Relaxed surfaces of AsSc3Li2S4 (R-3m)

Miller indices refer to the conventional cell with roughly a = 3.8 Å, c = 46.7 Å. A slab's termination, or an adsorbate's site, needn't be the most stable one. Unless it was free, the lattice is the bulk crystal's, which may come from another functional.

A (0 1 -1 11) slab (4 As, 8 Li, 16 S and 12 Sc atoms), relaxed in r2SCAN with the first 13 atoms held:
40
Lattice="3.7647 0 0 1.8823 20.174 0 0 0 25.4855" pbc="T T F"
S 3.765 15.612 11.437
S 3.765 12.066 11.527
Sc 1.882 13.839 11.482
Sc 1.882 0.827 12.703
S 1.882 19.205 12.73
As 3.765 2.786 12.795
Li 1.882 8.304 12.807
Li 3.765 17.442 12.783
Sc 1.882 4.746 12.887
S 3.765 6.542 12.859
Sc 3.765 11.907 14.108
S 1.882 13.68 14.063
S 1.882 10.134 14.153
S 3.765 3.112 7.482
As 3.765 6.759 7.466
Sc 1.882 4.791 7.592
S 3.765 10.386 7.677
Sc 1.882 8.662 7.813
Li 1.882 11.982 7.911
S 1.882 17.454 8.53
S 1.882 14.069 8.887
Sc 3.765 15.892 8.962
Li 1.882 19.508 9.512
Sc 3.765 2.726 9.938
S 1.882 0.963 10.14
As 1.882 4.722 10.215
Li 3.765 10.209 10.153
Sc 3.765 6.68 10.261
S 1.882 8.489 10.321
Li 1.882 15.969 14.164
S 3.765 17.178 15.224
Sc 1.882 19.014 15.188
Sc 3.765 2.718 15.389
S 1.882 4.489 15.521
As 1.882 0.747 15.576
Li 3.765 6.408 15.877
Li 3.765 14.156 15.867
Sc 1.882 10.023 16.613
S 3.765 11.913 16.656
S 3.765 8.443 17.025

A (0 1 -1 11) slab (8 As, 16 Li, 32 S and 24 Sc atoms), relaxed in r2SCAN with the first 34 atoms held:
80
Lattice="3.7647 0 0 0 40.3481 0 0 0 25.495" pbc="T T F"
Sc 0 17.137 11.342
Sc 1.882 37.311 11.342
Li 1.882 4.441 11.446
Li 0 13.578 11.422
S 1.882 15.341 11.37
As 1.882 19.096 11.434
Li 0 24.615 11.446
Li 1.882 33.752 11.422
S 0 35.515 11.37
As 0 39.27 11.434
Sc 1.882 0.882 11.527
S 0 2.678 11.499
Sc 0 21.056 11.527
S 1.882 22.852 11.499
Sc 0 8.043 12.747
S 1.882 9.816 12.703
Sc 1.882 28.217 12.747
S 0 29.99 12.703
S 1.882 6.271 12.792
S 0 26.445 12.792
Li 1.882 11.646 14.049
S 0 13.409 13.996
Sc 1.882 15.205 13.968
Li 0 31.82 14.049
S 1.882 33.583 13.996
Sc 0 35.379 13.968
S 1.882 0.746 14.125
Li 0 2.509 14.073
As 0 17.164 14.061
S 0 20.92 14.125
Li 1.882 22.683 14.073
As 1.882 37.338 14.061
Sc 1.882 19.124 14.153
Sc 0 39.298 14.153
S 0 33.815 7.378
S 0 30.417 7.571
Sc 1.882 32.17 7.769
Li 0 35.769 8.541
As 1.882 0.918 8.686
S 0 17.272 8.716
As 0 21.022 8.67
S 0 24.664 8.846
S 1.882 37.566 8.756
Sc 0 39.346 8.836
S 1.882 4.578 8.919
Li 1.882 15.67 8.949
Sc 1.882 19.137 8.853
Li 1.882 26.372 8.932
Sc 0 2.877 9.02
Sc 1.882 22.985 9.005
Li 0 6.27 9.249
S 0 11.887 9.881
S 0 8.427 10.065
Sc 0 30.074 10.079
S 1.882 28.298 10.181
S 1.882 31.853 10.226
Sc 1.882 10.218 10.281
Sc 0 26.043 15.214
S 0 4.408 15.269
S 0 7.963 15.314
Sc 1.882 6.187 15.416
S 1.882 27.834 15.43
S 1.882 24.374 15.614
Li 1.882 29.99 16.246
Sc 0 13.275 16.49
Li 0 20.591 16.546
Sc 1.882 33.384 16.475
Li 0 9.888 16.563
S 1.882 11.597 16.649
Sc 0 17.124 16.642
S 0 31.683 16.576
Sc 1.882 37.263 16.659
S 0 39.043 16.739
As 1.882 15.239 16.825
S 1.882 18.989 16.779
As 0 35.343 16.809
Li 1.882 0.492 16.954
Sc 0 4.091 17.726
S 1.882 5.844 17.924
S 1.882 2.445 18.117

A (01-18) slab (4 As, 8 Li, 16 S and 12 Sc atoms), relaxed in r2SCAN with the first 20 atoms held:
40
Lattice="3.7647 0 0 0 18.4301 0 0 0 25.0734" pbc="T T F"
Li 1.882 2.388 10.325
S 0 0.651 10.628
S 1.882 7.887 10.802
Sc 1.882 17.307 10.912
Sc 0 6.139 11.099
As 0 15.354 11.099
Sc 1.882 13.401 11.287
S 1.882 4.391 11.396
S 0 11.627 11.571
Li 1.882 9.891 11.874
Li 0 0.85 13.2
S 1.882 17.543 13.503
S 0 6.349 13.677
Sc 0 15.769 13.786
Sc 1.882 4.601 13.974
As 1.882 13.816 13.974
Sc 0 11.863 14.162
S 0 2.853 14.271
S 1.882 10.089 14.445
Li 0 8.353 14.749
S 0 9.359 7.709
S 1.882 2.126 7.786
Li 0 3.81 7.819
Sc 0 0.464 8.143
As 1.882 16.916 8.096
Sc 1.882 7.836 8.34
S 0 6.009 8.449
Sc 0 15.04 8.519
Li 0 11.441 8.628
S 1.882 13.267 8.687
S 0 15.903 16.387
Li 1.882 17.729 16.445
S 1.882 4.732 16.624
Sc 1.882 14.13 16.554
Sc 0 2.904 16.733
Sc 1.882 10.276 16.931
As 0 12.254 16.977
Li 1.882 6.93 17.254
S 0 8.614 17.288
S 1.882 1.381 17.365

A (01-15) slab (4 As, 8 Li, 16 S and 12 Sc atoms), relaxed in r2SCAN with the first 14 atoms held:
40
Lattice="3.7647 0 0 1.8823 17.135 0 0 0 27.3982" pbc="T T F"
As 3.765 11.965 11.632
Sc 1.882 10.072 12.145
S 1.882 4.555 12.592
S 3.765 8.371 12.722
Li 3.765 16.188 13.044
Sc 3.765 2.881 13.178
Li 1.882 6.709 13.312
S 1.882 14.526 13.634
S 1.882 1.207 13.764
Sc 3.765 12.825 14.211
As 1.882 10.931 14.724
Sc 3.765 9.038 15.237
S 3.765 3.521 15.684
S 1.882 7.337 15.814
S 1.882 16.381 7.442
Sc 3.765 14.986 8.085
As 1.882 12.929 8.446
Sc 3.765 11.195 9.134
S 3.765 5.459 9.314
Li 3.765 0.176 9.67
S 1.882 9.445 9.651
Li 3.765 7.691 9.816
Sc 1.882 4.061 10.17
S 3.765 2.283 10.649
S 3.765 15.564 10.593
Sc 1.882 13.877 11.01
Li 1.882 15.015 15.958
Sc 1.882 1.911 16.236
Li 3.765 5.698 16.495
S 3.765 13.495 16.78
S 3.765 0.027 16.924
Sc 1.882 11.7 17.209
As 3.765 9.947 17.951
Li 3.765 15.907 17.993
Sc 1.882 8.003 18.225
S 1.882 2.586 18.756
S 3.765 6.434 18.904
Li 1.882 4.834 19.196
Sc 3.765 0.853 19.342
S 3.765 16.618 20.18
